Relaxed structures from a DFT study of these cases:
- bis(diethylamino)silane adsorbed on bare Mo(110)
- the reaction SiH2(NEt2)2 → SiH(NEt2)2* + H* (SiH2(NEt2)2 = bis(diethylamino)silane) on bare Mo(110)
- the reaction SiH2(NEt2)2 → C8H21N2Si* + H* (by C-H scission; SiH2(NEt2)2 = bis(diethylamino)silane) on bare Mo(110)

They can include metastable forms and reference structures, such as a clean host or a free molecule. Learned potentials proposed many of the starting structures, and made any amorphous part.

A slab (C8H22Mo64N2Si), relaxed in r2SCAN+rVV10 with the first 32 atoms held:
97
Lattice="10.8912 0 0 -3.6304 10.2683 0 0 0 30" pbc="T T F"
Mo 0.908 1.284 6
Mo 3.63 1.284 6
Mo 6.353 1.284 6
Mo 9.076 1.284 6
Mo 0 3.851 6
Mo 2.723 3.851 6
Mo 5.446 3.851 6
Mo 8.168 3.851 6
Mo -0.908 6.418 6
Mo 1.815 6.418 6
Mo 4.538 6.418 6
Mo 7.261 6.418 6
Mo -1.815 8.985 6
Mo 0.908 8.985 6
Mo 3.63 8.985 6
Mo 6.353 8.985 6
Mo 0 0 8.223
Mo 2.723 0 8.223
Mo 5.446 0 8.223
Mo 8.168 0 8.223
Mo -0.908 2.567 8.223
Mo 1.815 2.567 8.223
Mo 4.538 2.567 8.223
Mo 7.261 2.567 8.223
Mo -1.815 5.134 8.223
Mo 0.908 5.134 8.223
Mo 3.63 5.134 8.223
Mo 6.353 5.134 8.223
Mo -2.723 7.701 8.223
Mo 0 7.701 8.223
Mo 2.723 7.701 8.223
Mo 5.446 7.701 8.223
Mo 6.35 1.283 10.448
Mo 2.715 3.829 10.431
Mo -0.909 6.42 10.448
Mo 4.524 6.426 10.433
Mo 6.37 9.001 10.429
Mo 0.908 1.283 10.465
Mo 3.634 1.284 10.453
Mo 9.07 1.286 10.464
Mo -0.003 3.854 10.463
Mo 5.443 3.855 10.459
Mo 8.168 3.852 10.453
Mo 1.821 6.416 10.467
Mo 7.253 6.417 10.46
Mo -1.812 8.982 10.452
Mo 0.921 8.974 10.458
Mo 3.638 8.98 10.463
Mo 0.007 -0.001 12.579
Mo 2.719 0.007 12.585
Mo 5.439 0.019 12.586
Mo 8.163 0.025 12.575
Mo 1.817 2.563 12.582
Mo 4.551 2.553 12.591
Mo 7.26 2.576 12.598
Mo 9.983 2.565 12.597
Mo 0.885 5.122 12.568
Mo 3.644 5.12 12.62
Mo 6.387 5.11 12.604
Mo 9.068 5.131 12.597
Mo -2.706 7.691 12.584
Mo -0.024 7.707 12.601
Mo 5.465 7.704 12.62
Mo 2.653 7.746 12.7
H 3.469 5.17 14.432
H 5.355 7.942 14.421
Si 4.406 6.556 14.607
N 2.911 7.547 15.043
H 0.216 8.024 14.963
H 1.654 5.88 15.198
H 3.997 9.329 15.187
H 2.287 9.508 15.512
H 5.733 3.277 15.602
H 6.927 7.202 15.609
C 3.153 8.859 15.699
C 1.837 6.803 15.756
C 0.535 7.562 15.912
H 7.369 5.551 15.964
N 5.297 5.967 15.972
H -0.257 6.88 16.227
C 6.678 6.356 16.256
H 3.777 4.62 16.418
H 0.599 8.379 16.633
C 5.629 3.574 16.651
H 2.202 6.504 16.748
C 4.792 4.843 16.759
H 6.631 3.703 17.064
H 5.144 2.759 17.192
C 3.45 8.788 17.191
H 4.248 8.072 17.389
H 3.775 9.772 17.536
C 6.937 6.739 17.707
H 4.701 5.138 17.814
H 7.978 7.047 17.82
H 2.578 8.502 17.78
H 6.304 7.571 18.019
H 6.765 5.905 18.389

A slab (C8H22Mo64N2Si), relaxed in r2SCAN+rVV10 with the first 32 atoms held:
97
Lattice="10.8912 0 0 -3.6304 10.2683 0 0 0 30" pbc="T T F"
Mo 0.908 1.284 6
Mo 3.63 1.284 6
Mo 6.353 1.284 6
Mo 9.076 1.284 6
Mo 0 3.851 6
Mo 2.723 3.851 6
Mo 5.446 3.851 6
Mo 8.168 3.851 6
Mo -0.908 6.418 6
Mo 1.815 6.418 6
Mo 4.538 6.418 6
Mo 7.261 6.418 6
Mo -1.815 8.985 6
Mo 0.908 8.985 6
Mo 3.63 8.985 6
Mo 6.353 8.985 6
Mo 0 0 8.223
Mo 2.723 0 8.223
Mo 5.446 0 8.223
Mo 8.168 0 8.223
Mo -0.908 2.567 8.223
Mo 1.815 2.567 8.223
Mo 4.538 2.567 8.223
Mo 7.261 2.567 8.223
Mo -1.815 5.134 8.223
Mo 0.908 5.134 8.223
Mo 3.63 5.134 8.223
Mo 6.353 5.134 8.223
Mo -2.723 7.701 8.223
Mo 0 7.701 8.223
Mo 2.723 7.701 8.223
Mo 5.446 7.701 8.223
Mo 3.63 1.283 10.427
Mo 9.076 1.284 10.448
Mo 5.465 3.877 10.422
Mo 1.816 6.418 10.448
Mo -1.835 8.956 10.421
Mo 0.914 1.286 10.464
Mo 6.348 1.28 10.465
Mo 0.016 3.839 10.465
Mo 2.722 3.843 10.466
Mo 8.172 3.846 10.458
Mo -0.899 6.414 10.459
Mo 4.533 6.419 10.458
Mo 7.261 6.418 10.467
Mo 0.908 8.992 10.464
Mo 3.614 8.996 10.464
Mo 6.348 8.991 10.458
Mo 8.17 0.005 12.606
Mo 10.859 0.002 12.579
Mo -0.906 2.563 12.595
Mo 4.553 2.588 12.56
Mo 7.292 2.576 12.576
Mo 0.913 5.137 12.606
Mo 6.359 5.142 12.58
Mo 9.074 5.136 12.593
Mo 3.629 5.166 12.576
Mo 0.013 7.672 12.579
Mo 2.719 7.7 12.595
Mo 5.448 7.699 12.592
Mo 8.161 7.691 12.575
Mo -0.931 10.236 12.559
Mo 1.764 2.608 12.725
Mo 1.871 10.233 12.724
H 4.577 2.615 14.386
H -0.983 10.164 14.392
Si 3.614 1.259 14.479
N 4.979 0.323 15.222
N 2.282 2.239 15.224
H 0.985 4.645 15.155
H 4.047 10.163 15.173
H 0.938 0.642 15.305
H 0.305 8.783 15.271
H 6.228 1.989 15.381
H 3.439 3.972 15.371
H 0.22 2.203 15.618
H 2.013 8.639 15.612
C 1.1 1.585 15.832
C 1.127 9.253 15.817
C 6.035 1.076 15.948
C 2.641 3.491 15.94
C 7.338 0.319 16.128
C 1.495 4.47 16.112
H 8.111 1.006 16.478
H 1.885 5.428 16.459
H 0.739 4.128 16.821
H 3.632 9.762 16.838
H 5.653 1.386 16.93
H 3.059 3.241 16.925
C 1.194 1.324 17.328
C 0.823 9.237 17.306
H -0.056 9.839 17.537
H 2.081 0.74 17.574
H 0.32 0.754 17.646
H 0.614 8.211 17.616
H 1.224 2.243 17.914
H 1.653 9.605 17.91

A slab (C8H22Mo64N2Si), relaxed in r2SCAN+rVV10 with the first 32 atoms held:
97
Lattice="10.8912 0 0 -3.6304 10.2683 0 0 0 30" pbc="T T F"
Mo 0.908 1.284 6
Mo 3.63 1.284 6
Mo 6.353 1.284 6
Mo 9.076 1.284 6
Mo 0 3.851 6
Mo 2.723 3.851 6
Mo 5.446 3.851 6
Mo 8.168 3.851 6
Mo -0.908 6.418 6
Mo 1.815 6.418 6
Mo 4.538 6.418 6
Mo 7.261 6.418 6
Mo -1.815 8.985 6
Mo 0.908 8.985 6
Mo 3.63 8.985 6
Mo 6.353 8.985 6
Mo 0 0 8.223
Mo 2.723 0 8.223
Mo 5.446 0 8.223
Mo 8.168 0 8.223
Mo -0.908 2.567 8.223
Mo 1.815 2.567 8.223
Mo 4.538 2.567 8.223
Mo 7.261 2.567 8.223
Mo -1.815 5.134 8.223
Mo 0.908 5.134 8.223
Mo 3.63 5.134 8.223
Mo 6.353 5.134 8.223
Mo -2.723 7.701 8.223
Mo 0 7.701 8.223
Mo 2.723 7.701 8.223
Mo 5.446 7.701 8.223
Mo 0.904 1.287 10.449
Mo 2.728 3.846 10.447
Mo 0.001 3.872 10.446
Mo -0.901 6.445 10.43
Mo 4.535 6.42 10.45
Mo -1.818 8.996 10.446
Mo 6.359 8.986 10.449
Mo 3.632 1.284 10.451
Mo 6.339 1.28 10.451
Mo 9.064 1.284 10.452
Mo 5.457 3.842 10.465
Mo 8.183 3.838 10.461
Mo 1.815 6.415 10.455
Mo 7.262 6.414 10.461
Mo 0.912 8.988 10.464
Mo 3.634 8.983 10.456
Mo -0.839 2.509 12.636
Mo 1.841 2.553 12.574
Mo 4.521 2.583 12.616
Mo 0.909 5.132 12.597
Mo 9.059 5.136 12.646
Mo 3.631 5.157 12.576
Mo 6.322 5.171 12.598
Mo -0.002 7.67 12.576
Mo 2.716 7.695 12.601
Mo 5.416 7.716 12.592
Mo 8.15 7.723 12.616
Mo -3.618 10.241 12.605
Mo 1.803 10.248 12.573
Mo -0.929 10.251 12.584
Mo 4.54 10.26 12.571
Mo 7.234 2.535 12.668
H 7.821 6.088 13.721
H 9.973 2.324 14.481
Si 8.98 3.629 14.646
H 4.868 2.208 14.829
N 7.43 2.68 14.992
H 8.481 0.879 15.14
H 5.982 0.273 15.231
H 4.292 3.826 15.335
H 6.458 4.504 15.266
H 1.171 5.141 15.32
C 4.963 3.005 15.594
C 7.755 1.434 15.748
C 6.41 3.495 15.697
C 6.604 0.51 16.103
H 0.329 2.889 16.099
N -1.296 4.179 16.176
H 8.124 5.651 16.244
C 1.121 4.862 16.381
H -1.155 6.284 16.393
H 4.591 2.543 16.509
H 3.39 9.833 16.459
C 0.047 3.807 16.621
H 8.279 1.725 16.671
H 2.1 4.471 16.665
C -1.797 5.448 16.706
H 6.706 3.588 16.751
H 5.963 0.912 16.886
H 0.946 5.777 16.95
H 0.021 3.556 17.69
C 8.944 5.448 18.22
H 8.309 4.622 18.548
H 8.494 6.385 18.552
H -0.983 5.35 18.721

A slab (C8H22Mo64N2Si), relaxed in r2SCAN+rVV10 with the first 32 atoms held:
97
Lattice="10.8912 0 0 -3.6304 10.2683 0 0 0 30" pbc="T T F"
Mo 0.908 1.284 6
Mo 3.63 1.284 6
Mo 6.353 1.284 6
Mo 9.076 1.284 6
Mo 0 3.851 6
Mo 2.723 3.851 6
Mo 5.446 3.851 6
Mo 8.168 3.851 6
Mo -0.908 6.418 6
Mo 1.815 6.418 6
Mo 4.538 6.418 6
Mo 7.261 6.418 6
Mo -1.815 8.985 6
Mo 0.908 8.985 6
Mo 3.63 8.985 6
Mo 6.353 8.985 6
Mo 0 0 8.223
Mo 2.723 0 8.223
Mo 5.446 0 8.223
Mo 8.168 0 8.223
Mo -0.908 2.567 8.223
Mo 1.815 2.567 8.223
Mo 4.538 2.567 8.223
Mo 7.261 2.567 8.223
Mo -1.815 5.134 8.223
Mo 0.908 5.134 8.223
Mo 3.63 5.134 8.223
Mo 6.353 5.134 8.223
Mo -2.723 7.701 8.223
Mo 0 7.701 8.223
Mo 2.723 7.701 8.223
Mo 5.446 7.701 8.223
Mo -0.01 3.843 10.444
Mo 4.538 6.44 10.433
Mo 7.261 6.415 10.446
Mo 3.637 9.009 10.431
Mo 0.909 1.285 10.463
Mo 3.636 1.28 10.451
Mo 6.347 1.284 10.458
Mo 9.078 1.283 10.468
Mo 2.707 3.847 10.456
Mo 5.442 3.852 10.452
Mo 8.169 3.851 10.454
Mo -0.894 6.408 10.464
Mo 1.823 6.4 10.456
Mo -1.818 8.985 10.45
Mo 0.91 8.981 10.459
Mo 6.356 8.983 10.461
Mo 5.427 0.021 12.602
Mo 8.17 0 12.583
Mo 4.561 2.534 12.608
Mo 1.808 2.56 12.566
Mo 7.258 2.561 12.59
Mo 9.983 2.565 12.595
Mo 3.67 5.069 12.624
Mo 6.371 5.131 12.589
Mo 9.064 5.13 12.573
Mo -0.048 7.715 12.579
Mo 2.713 7.716 12.623
Mo 5.459 7.699 12.579
Mo 8.155 7.706 12.589
Mo -0.913 10.267 12.593
Mo 7.259 10.26 12.6
Mo 0.886 5.139 12.696
H 3.554 4.719 14.407
H 2.229 7.807 14.409
Si 2.795 6.234 14.675
H 0.119 7.345 14.89
N 1.136 5.503 15.008
H -0.689 3.456 15.173
H 1.869 3.571 15.333
H 6.146 5.595 15.385
H -0.87 6 15.428
C 0.122 6.449 15.538
C 1.202 4.27 15.849
H 3.347 8.609 16.011
C -0.133 3.599 16.11
N 3.671 6.558 16.133
H 5.038 8.184 16.075
H 4.111 4.541 16.407
H 0.036 2.615 16.55
C 5.969 5.602 16.467
C 4.051 7.926 16.491
H -0.769 4.171 16.788
H 1.681 4.517 16.806
C 4.476 5.509 16.76
H 6.496 4.749 16.902
H 6.414 6.516 16.864
C 0.339 6.933 16.964
H 1.296 7.445 17.065
H -0.459 7.631 17.222
H 0.315 6.114 17.684
H 4.31 5.518 17.845
C 4.059 8.184 17.992
H 4.241 9.243 18.18
H 3.103 7.913 18.445
H 4.843 7.621 18.501

A slab (C8H22Mo64N2Si), relaxed in r2SCAN+rVV10 with the first 32 atoms held:
97
Lattice="10.8912 0 0 -3.6304 10.2683 0 0 0 30" pbc="T T F"
Mo 0.908 1.284 6
Mo 3.63 1.284 6
Mo 6.353 1.284 6
Mo 9.076 1.284 6
Mo 0 3.851 6
Mo 2.723 3.851 6
Mo 5.446 3.851 6
Mo 8.168 3.851 6
Mo -0.908 6.418 6
Mo 1.815 6.418 6
Mo 4.538 6.418 6
Mo 7.261 6.418 6
Mo -1.815 8.985 6
Mo 0.908 8.985 6
Mo 3.63 8.985 6
Mo 6.353 8.985 6
Mo 0 0 8.223
Mo 2.723 0 8.223
Mo 5.446 0 8.223
Mo 8.168 0 8.223
Mo -0.908 2.567 8.223
Mo 1.815 2.567 8.223
Mo 4.538 2.567 8.223
Mo 7.261 2.567 8.223
Mo -1.815 5.134 8.223
Mo 0.908 5.134 8.223
Mo 3.63 5.134 8.223
Mo 6.353 5.134 8.223
Mo -2.723 7.701 8.223
Mo 0 7.701 8.223
Mo 2.723 7.701 8.223
Mo 5.446 7.701 8.223
Mo 3.619 1.262 10.43
Mo -0.002 3.854 10.45
Mo 5.433 3.858 10.432
Mo 7.28 6.433 10.429
Mo 3.628 8.985 10.447
Mo 0.903 1.289 10.463
Mo 6.35 1.291 10.463
Mo 9.073 1.283 10.455
Mo 2.728 3.846 10.464
Mo 8.162 3.847 10.464
Mo -0.906 6.415 10.454
Mo 1.83 6.409 10.46
Mo 4.542 6.412 10.464
Mo -1.815 8.984 10.465
Mo 0.913 8.985 10.454
Mo 6.349 8.986 10.461
Mo 0.004 0.001 12.597
Mo 8.174 0.005 12.59
Mo 7.298 2.543 12.621
Mo 1.79 2.567 12.575
Mo 4.537 2.55 12.615
Mo 9.979 2.566 12.6
Mo -1.792 5.129 12.593
Mo 0.887 5.133 12.59
Mo 6.374 5.128 12.609
Mo -2.718 7.701 12.582
Mo -0.009 7.701 12.587
Mo 2.711 7.718 12.599
Mo 5.451 7.726 12.565
Mo -0.909 10.261 12.579
Mo 1.829 10.257 12.586
Mo 3.564 5.185 12.702
H 4.337 2.574 14.432
H 6.289 5.29 14.415
Si 5.296 3.949 14.586
N 3.856 5.013 15.043
H 2.557 7.439 14.955
H 6.148 0.565 15.219
H 2.558 3.386 15.241
H 5.03 6.741 15.179
H 1.796 4.94 15.497
C 2.702 4.36 15.716
C 4.22 6.273 15.746
H 8.922 2.916 15.778
N 6.206 3.303 15.92
C 3.088 7.266 15.906
H 7.463 4.957 15.983
H 3.486 8.226 16.236
C 6.397 0.805 16.26
H 7.485 0.834 16.331
H 4.667 2.01 16.526
C 7.271 4.06 16.576
H 2.325 6.942 16.615
C 5.747 2.124 16.658
C 8.581 3.302 16.744
H 4.633 6.028 16.734
H 2.388 10.266 16.892
H 9.349 3.974 17.134
C 2.845 4.176 17.223
H 8.486 2.465 17.437
H 3.8 3.719 17.484
H 2.048 3.519 17.575
H 6.922 4.402 17.564
H 5.906 2.308 17.73
H 2.761 5.117 17.769

A slab (C8H22Mo64N2Si), relaxed in r2SCAN+rVV10 with the first 32 atoms held:
97
Lattice="10.8912 0 0 -3.6304 10.2683 0 0 0 30" pbc="T T F"
Mo 0.908 1.284 6
Mo 3.63 1.284 6
Mo 6.353 1.284 6
Mo 9.076 1.284 6
Mo 0 3.851 6
Mo 2.723 3.851 6
Mo 5.446 3.851 6
Mo 8.168 3.851 6
Mo -0.908 6.418 6
Mo 1.815 6.418 6
Mo 4.538 6.418 6
Mo 7.261 6.418 6
Mo -1.815 8.985 6
Mo 0.908 8.985 6
Mo 3.63 8.985 6
Mo 6.353 8.985 6
Mo 0 0 8.223
Mo 2.723 0 8.223
Mo 5.446 0 8.223
Mo 8.168 0 8.223
Mo -0.908 2.567 8.223
Mo 1.815 2.567 8.223
Mo 4.538 2.567 8.223
Mo 7.261 2.567 8.223
Mo -1.815 5.134 8.223
Mo 0.908 5.134 8.223
Mo 3.63 5.134 8.223
Mo 6.353 5.134 8.223
Mo -2.723 7.701 8.223
Mo 0 7.701 8.223
Mo 2.723 7.701 8.223
Mo 5.446 7.701 8.223
Mo 6.348 1.286 10.447
Mo 2.721 3.838 10.446
Mo 3.651 8.993 10.434
Mo 6.373 8.999 10.429
Mo 0.906 1.285 10.466
Mo 3.631 1.285 10.453
Mo 9.074 1.285 10.459
Mo 8.17 3.848 10.452
Mo -0.001 3.853 10.463
Mo 5.433 3.86 10.466
Mo -0.911 6.421 10.452
Mo 1.817 6.402 10.456
Mo 4.519 6.423 10.456
Mo 7.259 6.417 10.458
Mo -1.811 8.98 10.456
Mo 0.91 8.98 10.452
Mo 5.434 0.014 12.578
Mo 8.165 0.01 12.577
Mo 1.803 2.548 12.578
Mo 4.543 2.557 12.597
Mo 7.272 2.566 12.586
Mo 9.981 2.563 12.601
Mo 0.902 5.128 12.576
Mo 6.39 5.108 12.583
Mo 9.076 5.13 12.596
Mo -2.699 7.692 12.6
Mo -0.035 7.711 12.605
Mo 2.656 7.733 12.635
Mo 5.45 7.674 12.626
Mo -0.913 10.264 12.591
Mo 7.254 10.261 12.58
Mo 3.635 5.108 12.679
H 5.739 7.01 14.319
H 2.385 7.602 14.445
Si 4.031 7.225 14.673
H 4.295 2.783 14.961
N 3.77 5.441 15.023
H 5.804 4.929 15.145
H 1.691 5.677 15.14
H 2.259 4.058 15.503
H 6.594 9.422 15.609
C 4.884 4.742 15.717
C 2.468 5.118 15.676
H 2.519 9.309 15.691
C 4.692 3.247 15.88
H 3.961 10.266 15.944
H 5.646 2.768 16.104
N 4.197 8.163 16.117
C 3.415 9.382 16.313
H 5.981 7.192 16.565
H 3.982 2.997 16.67
H 5.04 5.191 16.706
C 6.376 9.288 16.673
C 5.448 8.095 16.874
H 5.942 10.217 17.047
C 2.377 5.446 17.161
H 7.319 9.122 17.196
H 2.619 6.493 17.343
H 1.358 5.256 17.502
H 5.997 0.23 17.824
H 3.047 4.829 17.762
C 3 9.611 17.76
H 5.228 7.967 17.942
H 2.435 8.76 18.144
H 3.86 9.772 18.412

A slab (C8H22Mo64N2Si), relaxed in r2SCAN+rVV10 with the first 32 atoms held:
97
Lattice="10.8912 0 0 -3.6304 10.2683 0 0 0 30" pbc="T T F"
Mo 0.908 1.284 6
Mo 3.63 1.284 6
Mo 6.353 1.284 6
Mo 9.076 1.284 6
Mo 0 3.851 6
Mo 2.723 3.851 6
Mo 5.446 3.851 6
Mo 8.168 3.851 6
Mo -0.908 6.418 6
Mo 1.815 6.418 6
Mo 4.538 6.418 6
Mo 7.261 6.418 6
Mo -1.815 8.985 6
Mo 0.908 8.985 6
Mo 3.63 8.985 6
Mo 6.353 8.985 6
Mo 0 0 8.223
Mo 2.723 0 8.223
Mo 5.446 0 8.223
Mo 8.168 0 8.223
Mo -0.908 2.567 8.223
Mo 1.815 2.567 8.223
Mo 4.538 2.567 8.223
Mo 7.261 2.567 8.223
Mo -1.815 5.134 8.223
Mo 0.908 5.134 8.223
Mo 3.63 5.134 8.223
Mo 6.353 5.134 8.223
Mo -2.723 7.701 8.223
Mo 0 7.701 8.223
Mo 2.723 7.701 8.223
Mo 5.446 7.701 8.223
Mo 3.634 1.274 10.444
Mo 6.35 1.281 10.45
Mo 2.716 3.826 10.431
Mo -0.912 6.419 10.448
Mo 1.813 6.398 10.443
Mo -1.815 8.983 10.448
Mo 0.911 8.983 10.448
Mo 6.363 8.989 10.447
Mo 0.903 1.281 10.462
Mo 9.073 1.284 10.459
Mo 8.171 3.848 10.451
Mo -0.003 3.853 10.457
Mo 5.445 3.853 10.459
Mo 4.524 6.426 10.464
Mo 7.251 6.425 10.463
Mo 3.643 8.984 10.454
Mo 0.02 0.019 12.565
Mo 2.741 0.016 12.583
Mo 5.431 0.027 12.602
Mo 8.168 0.004 12.584
Mo 4.561 2.548 12.609
Mo -0.897 2.573 12.606
Mo 1.814 2.598 12.576
Mo 7.291 2.556 12.59
Mo 0.903 5.136 12.587
Mo 3.642 5.129 12.641
Mo 6.388 5.102 12.613
Mo 9.07 5.121 12.589
Mo -2.705 7.694 12.598
Mo -0.032 7.71 12.58
Mo 2.649 7.76 12.633
Mo 5.479 7.715 12.664
H 4.886 4.189 13.728
H 2.717 7.97 14.484
Si 3.716 6.663 14.643
N 5.245 7.608 15
H 7.928 8.056 14.958
H 4.281 9.47 14.968
H 6.446 5.91 15.226
H 5.973 9.528 15.45
H 2.793 3.337 15.533
C 5.045 8.964 15.58
C 6.284 6.859 15.754
H 1.258 7.038 15.802
C 7.607 7.582 15.902
H 1.055 5.306 15.954
N 3.046 6.028 16.117
H 8.386 6.878 16.197
H 4.684 4.762 16.343
C 1.612 6.166 16.36
C 2.946 3.552 16.594
H 7.568 8.386 16.64
H 5.899 6.606 16.749
C 3.682 4.876 16.766
H 3.54 2.742 17.022
C 4.591 9.001 17.032
H 1.972 3.549 17.086
H 3.665 8.442 17.166
H 4.421 10.039 17.323
H 5.341 8.584 17.707
H 3.82 5.088 17.835
C 1.274 6.345 17.834
H 0.198 6.49 17.951
H 1.785 7.217 18.247
H 1.557 5.474 18.427

A slab (C8H22Mo64N2Si), relaxed in r2SCAN+rVV10 with the first 32 atoms held:
97
Lattice="10.8912 0 0 -3.6304 10.2683 0 0 0 30" pbc="T T F"
Mo 0.908 1.284 6
Mo 3.63 1.284 6
Mo 6.353 1.284 6
Mo 9.076 1.284 6
Mo 0 3.851 6
Mo 2.723 3.851 6
Mo 5.446 3.851 6
Mo 8.168 3.851 6
Mo -0.908 6.418 6
Mo 1.815 6.418 6
Mo 4.538 6.418 6
Mo 7.261 6.418 6
Mo -1.815 8.985 6
Mo 0.908 8.985 6
Mo 3.63 8.985 6
Mo 6.353 8.985 6
Mo 0 0 8.223
Mo 2.723 0 8.223
Mo 5.446 0 8.223
Mo 8.168 0 8.223
Mo -0.908 2.567 8.223
Mo 1.815 2.567 8.223
Mo 4.538 2.567 8.223
Mo 7.261 2.567 8.223
Mo -1.815 5.134 8.223
Mo 0.908 5.134 8.223
Mo 3.63 5.134 8.223
Mo 6.353 5.134 8.223
Mo -2.723 7.701 8.223
Mo 0 7.701 8.223
Mo 2.723 7.701 8.223
Mo 5.446 7.701 8.223
Mo 6.355 1.289 10.444
Mo 2.706 3.834 10.439
Mo 4.53 6.419 10.428
Mo 7.256 6.419 10.449
Mo 6.37 8.997 10.432
Mo 0.907 1.281 10.461
Mo 3.628 1.283 10.454
Mo 9.072 1.285 10.467
Mo -0.004 3.835 10.451
Mo 5.441 3.856 10.458
Mo 8.165 3.853 10.458
Mo -0.898 6.41 10.456
Mo 1.809 6.414 10.471
Mo -1.802 8.982 10.458
Mo 0.91 8.988 10.452
Mo 3.646 8.989 10.454
Mo 5.429 0.017 12.607
Mo 8.165 0.025 12.566
Mo -0.895 2.567 12.592
Mo 1.815 2.567 12.581
Mo 4.541 2.557 12.589
Mo 7.251 2.559 12.59
Mo 3.654 5.11 12.645
Mo 6.372 5.11 12.61
Mo 9.04 5.118 12.559
Mo 0.93 5.155 12.634
Mo -2.709 7.682 12.578
Mo 5.476 7.676 12.636
Mo 2.72 7.769 12.609
Mo -3.62 10.253 12.578
Mo -0.917 10.262 12.608
Mo -0.011 7.632 12.716
H 0.354 9.36 13.727
H 3.215 5.277 14.403
H 5.349 7.879 14.447
C 0.59 6.503 14.61
Si 4.277 6.593 14.618
H 0.8 5.39 14.678
N 2.849 7.72 14.912
H -0.389 6.546 15.109
H 4.092 9.412 15.067
H 2.375 9.731 15.308
C 1.581 7.217 15.525
C 3.185 9.023 15.544
H 5.03 3.28 15.635
H 6.792 7.002 15.729
H 1.06 8.103 15.898
H 7.005 5.302 16.07
N 5.006 6 16.07
C 6.426 6.19 16.364
H 1.822 6.603 16.403
H 3.306 4.883 16.499
C 4.981 3.567 16.69
C 4.345 4.944 16.835
H 5.997 3.539 17.09
C 3.405 8.969 17.05
H 4.389 2.821 17.224
H 4.184 8.247 17.295
H 3.717 9.954 17.401
H 2.498 8.693 17.589
C 6.71 6.521 17.822
H 4.302 5.227 17.895
H 7.778 6.699 17.957
H 6.173 7.418 18.135
H 6.427 5.705 18.49
